Relaxed structures: Mg2ZnN2

Films of Mg2ZnN2 with (100) faces were cut to different thicknesses. Each has the bulk's composition, and bare surfaces. Indices refer to the conventional cell of the ordered crystal (I4/mmm). The in-plane lattice was held at the bulk's, and all atoms relaxed.

Mg2ZnN2 (I4/mmm), relaxed in GAM (VASP):
{"group": "I4/mmm", "cell": {"a": 3.17, "c": 12.418}, "sites": [["Mg", "4e", 0, 0, 0.3269], ["N", "4e", 0, 0, 0.1514], ["Zn", "2a", 0, 0, 0]]}

The (100) surface of Mg2ZnN2 (I4/mmm), 4.7 Å film, relaxed in r2SCAN (our DFT code):
15
Lattice="12.1327 0 0 0 3.128 0 0 0 16.128" pbc="T T F"
Zn 6.066 1.564 6.133
N 4.315 1.564 6.573
N 7.818 1.564 6.573
Mg 2.385 1.564 6.69
Mg 9.747 1.564 6.69
Zn 0 0 8.064
N 1.841 0 8.064
Mg 4.374 0 8.064
Mg 7.759 0 8.064
N 10.291 0 8.064
Mg 2.385 1.564 9.438
Mg 9.747 1.564 9.438
N 4.315 1.564 9.555
N 7.818 1.564 9.555
Zn 6.066 1.564 9.995

The (100) surface of Mg2ZnN2 (I4/mmm), 4.7 Å film, relaxed in PBEsol (our DFT code):
15
Lattice="12.1173 0 0 0 3.128 0 0 0 16.128" pbc="T T F"
Zn 6.059 1.564 6.154
N 4.305 1.564 6.567
N 7.812 1.564 6.567
Mg 2.368 1.564 6.682
Mg 9.749 1.564 6.682
Zn 0 0 8.064
N 1.839 0 8.064
Mg 4.361 0 8.064
Mg 7.756 0 8.064
N 10.278 0 8.064
Mg 2.368 1.564 9.446
Mg 9.749 1.564 9.446
N 4.305 1.564 9.562
N 7.812 1.564 9.562
Zn 6.059 1.564 9.974

The (100) surface of Mg2ZnN2 (I4/mmm), 4.7 Å film, relaxed in GAM (VASP):
15
Lattice="12.4174 0 0 0 3.1702 0 0 0 16.128" pbc="T T F"
Zn 6.209 1.585 5.991
N 4.433 1.585 6.558
N 7.984 1.585 6.558
Mg 2.493 1.585 6.698
Mg 9.924 1.585 6.698
Zn 0 0 8.064
N 1.895 0 8.064
Mg 4.543 0 8.064
Mg 7.875 0 8.064
N 10.523 0 8.064
Mg 2.493 1.585 9.43
Mg 9.924 1.585 9.43
N 4.433 1.585 9.57
N 7.984 1.585 9.57
Zn 6.209 1.585 10.137

The (100) surface of Mg2ZnN2 (I4/mmm), 6.3 Å film, relaxed in r2SCAN (our DFT code):
20
Lattice="12.1327 0 0 0 3.128 0 0 0 17.6921" pbc="T T F"
Zn 6.066 1.564 6.402
Mg 2.391 1.564 6.619
Mg 9.742 1.564 6.619
N 4.322 1.564 6.789
N 7.81 1.564 6.789
Zn 0 0 7.744
N 1.827 0 7.821
N 10.306 0 7.821
Mg 4.139 0 8.138
Mg 7.994 0 8.138
Mg 1.927 1.564 9.555
Mg 10.205 1.564 9.555
N 4.24 1.564 9.871
Zn 6.066 1.564 9.948
N 7.893 1.564 9.871
N 1.744 0 10.903
N 10.389 0 10.903
Mg 3.676 0 11.073
Mg 8.457 0 11.073
Zn 0 0 11.29

The (100) surface of Mg2ZnN2 (I4/mmm), 6.3 Å film, relaxed in PBEsol (our DFT code):
20
Lattice="12.1173 0 0 0 3.128 0 0 0 17.6921" pbc="T T F"
Zn 6.059 1.564 6.413
Mg 2.378 1.564 6.609
Mg 9.74 1.564 6.609
N 4.313 1.564 6.778
N 7.804 1.564 6.778
Zn 0 0 7.773
N 1.825 0 7.825
N 10.293 0 7.825
Mg 4.133 0 8.14
Mg 7.984 0 8.14
Mg 1.926 1.564 9.552
Mg 10.191 1.564 9.552
N 4.234 1.564 9.868
Zn 6.059 1.564 9.919
N 7.883 1.564 9.868
N 1.745 0 10.914
N 10.372 0 10.914
Mg 3.681 0 11.083
Mg 8.436 0 11.083
Zn 0 0 11.279

The (100) surface of Mg2ZnN2 (I4/mmm), 6.3 Å film, relaxed in GAM (VASP):
20
Lattice="12.4174 0 0 0 3.1702 0 0 0 17.6921" pbc="T T F"
Zn 6.209 1.585 6.346
Mg 2.522 1.585 6.597
Mg 9.896 1.585 6.597
N 4.447 1.585 6.849
N 7.97 1.585 6.849
Zn 0 0 7.693
N 1.872 0 7.707
N 10.545 0 7.707
Mg 4.268 0 8.166
Mg 8.15 0 8.166
Mg 1.941 1.585 9.526
Mg 10.477 1.585 9.526
N 4.336 1.585 9.985
Zn 6.209 1.585 9.999
N 8.081 1.585 9.985
N 1.762 0 10.843
N 10.656 0 10.843
Mg 3.687 0 11.095
Mg 8.73 0 11.095
Zn 0 0 11.347

The (100) surface of Mg2ZnN2 (I4/mmm), 7.8 Å film, relaxed in r2SCAN (our DFT code):
25
Lattice="12.1327 0 0 0 3.128 0 0 0 19.2561" pbc="T T F"
Zn 6.066 1.564 6.231
N 4.3 1.564 6.625
N 7.833 1.564 6.625
Mg 2.35 1.564 6.703
Mg 9.783 1.564 6.703
Zn 0 0 7.92
N 1.835 0 8.008
Mg 4.182 0 8.039
Mg 7.951 0 8.039
N 10.298 0 8.008
Mg 2.165 1.564 9.628
N 4.249 1.564 9.628
Zn 6.066 1.564 9.628
N 7.884 1.564 9.628
Mg 9.968 1.564 9.628
N 1.835 0 11.248
Mg 4.182 0 11.218
Mg 7.951 0 11.218
N 10.298 0 11.248
Zn 0 0 11.336
Mg 2.35 1.564 12.554
N 4.3 1.564 12.631
N 7.833 1.564 12.631
Mg 9.783 1.564 12.554
Zn 6.066 1.564 13.026

The (100) surface of Mg2ZnN2 (I4/mmm), 7.8 Å film, relaxed in PBEsol (our DFT code):
25
Lattice="12.1173 0 0 0 3.128 0 0 0 19.2561" pbc="T T F"
Zn 6.059 1.564 6.243
N 4.292 1.564 6.616
N 7.825 1.564 6.616
Mg 2.337 1.564 6.693
Mg 9.781 1.564 6.693
Zn 0 0 7.945
N 1.833 0 8.009
Mg 4.178 0 8.04
Mg 7.939 0 8.04
N 10.284 0 8.009
Mg 2.156 1.564 9.628
N 4.243 1.564 9.628
Zn 6.059 1.564 9.628
N 7.874 1.564 9.628
Mg 9.962 1.564 9.628
N 1.833 0 11.247
Mg 4.178 0 11.216
Mg 7.939 0 11.216
N 10.284 0 11.247
Zn 0 0 11.311
Mg 2.337 1.564 12.563
N 4.292 1.564 12.64
N 7.825 1.564 12.64
Mg 9.781 1.564 12.563
Zn 6.059 1.564 13.014

The (100) surface of Mg2ZnN2 (I4/mmm), 7.8 Å film, relaxed in GAM (VASP):
25
Lattice="12.4174 0 0 0 3.1702 0 0 0 19.2561" pbc="T T F"
Zn 6.209 1.585 6.128
N 4.407 1.585 6.605
N 8.011 1.585 6.605
Mg 2.445 1.585 6.69
Mg 9.972 1.585 6.69
Zn 0 0 7.909
N 1.886 0 7.951
Mg 4.303 0 8.023
Mg 8.115 0 8.023
N 10.532 0 7.951
Mg 2.235 1.585 9.628
N 4.331 1.585 9.628
Zn 6.209 1.585 9.628
N 8.087 1.585 9.628
Mg 10.183 1.585 9.628
Mg 4.303 0 11.233
Mg 8.115 0 11.233
Zn 0 0 11.347
N 1.886 0 11.305
N 10.532 0 11.305
Mg 2.445 1.585 12.566
Mg 9.972 1.585 12.566
N 4.407 1.585 12.651
N 8.011 1.585 12.651
Zn 6.209 1.585 13.128

The (100) surface of Mg2ZnN2 (I4/mmm), 9.4 Å film, relaxed in r2SCAN (our DFT code):
30
Lattice="12.1327 0 0 0 3.128 0 0 0 20.8201" pbc="T T F"
Zn 6.066 1.564 6.312
Mg 2.371 1.564 6.66
N 4.314 1.564 6.708
N 7.819 1.564 6.708
Mg 9.761 1.564 6.66
Zn 0 0 7.851
N 1.836 0 7.909
N 10.297 0 7.909
Mg 4.169 0 8.096
Mg 7.963 0 8.096
Mg 2.121 1.564 9.592
Mg 10.012 1.564 9.592
Zn 6.066 1.564 9.745
N 4.247 1.564 9.762
N 7.885 1.564 9.762
Zn 0 0 11.075
N 1.819 0 11.058
N 10.314 0 11.058
Mg 3.945 0 11.228
Mg 8.187 0 11.228
Mg 1.897 1.564 12.724
Mg 10.236 1.564 12.724
N 4.231 1.564 12.911
N 7.902 1.564 12.911
Zn 6.066 1.564 12.969
N 1.753 0 14.112
N 10.38 0 14.112
Mg 3.695 0 14.16
Mg 8.438 0 14.16
Zn 0 0 14.508

The (100) surface of Mg2ZnN2 (I4/mmm), 9.4 Å film, relaxed in PBEsol (our DFT code):
30
Lattice="12.1173 0 0 0 3.128 0 0 0 20.8201" pbc="T T F"
Zn 6.059 1.564 6.326
Mg 2.358 1.564 6.652
N 4.305 1.564 6.699
N 7.812 1.564 6.699
Mg 9.759 1.564 6.652
Zn 0 0 7.877
N 1.834 0 7.913
N 10.284 0 7.913
Mg 4.168 0 8.1
Mg 7.949 0 8.1
Mg 2.113 1.564 9.588
Mg 10.005 1.564 9.588
Zn 6.059 1.564 9.746
N 4.241 1.564 9.76
N 7.876 1.564 9.76
Zn 0 0 11.074
N 1.818 0 11.06
N 10.299 0 11.06
Mg 3.946 0 11.232
Mg 8.171 0 11.232
Mg 1.891 1.564 12.72
Mg 10.227 1.564 12.72
N 4.225 1.564 12.908
Zn 6.059 1.564 12.943
N 7.892 1.564 12.908
N 1.754 0 14.122
N 10.364 0 14.122
Mg 3.7 0 14.168
Mg 8.417 0 14.168
Zn 0 0 14.494

The (100) surface of Mg2ZnN2 (I4/mmm), 9.4 Å film, relaxed in GAM (VASP):
30
Lattice="12.4174 0 0 0 3.1702 0 0 0 20.8201" pbc="T T F"
Zn 6.209 1.585 6.214
Mg 2.465 1.585 6.637
Mg 9.953 1.585 6.637
N 4.421 1.585 6.69
N 7.996 1.585 6.69
Zn 0 0 7.849
N 1.887 0 7.818
N 10.53 0 7.818
Mg 4.292 0 8.082
Mg 8.125 0 8.082
Mg 2.187 1.585 9.583
Mg 10.23 1.585 9.583
N 4.329 1.585 9.777
Zn 6.209 1.585 9.756
N 8.088 1.585 9.777
N 1.88 0 11.043
N 10.538 0 11.043
Zn 0 0 11.064
Mg 4.022 0 11.237
Mg 8.396 0 11.237
Mg 1.917 1.585 12.738
Mg 10.501 1.585 12.738
N 4.322 1.585 13.002
Zn 6.209 1.585 12.971
N 8.096 1.585 13.002
N 1.788 0 14.13
N 10.63 0 14.13
Mg 3.744 0 14.183
Mg 8.673 0 14.183
Zn 0 0 14.606
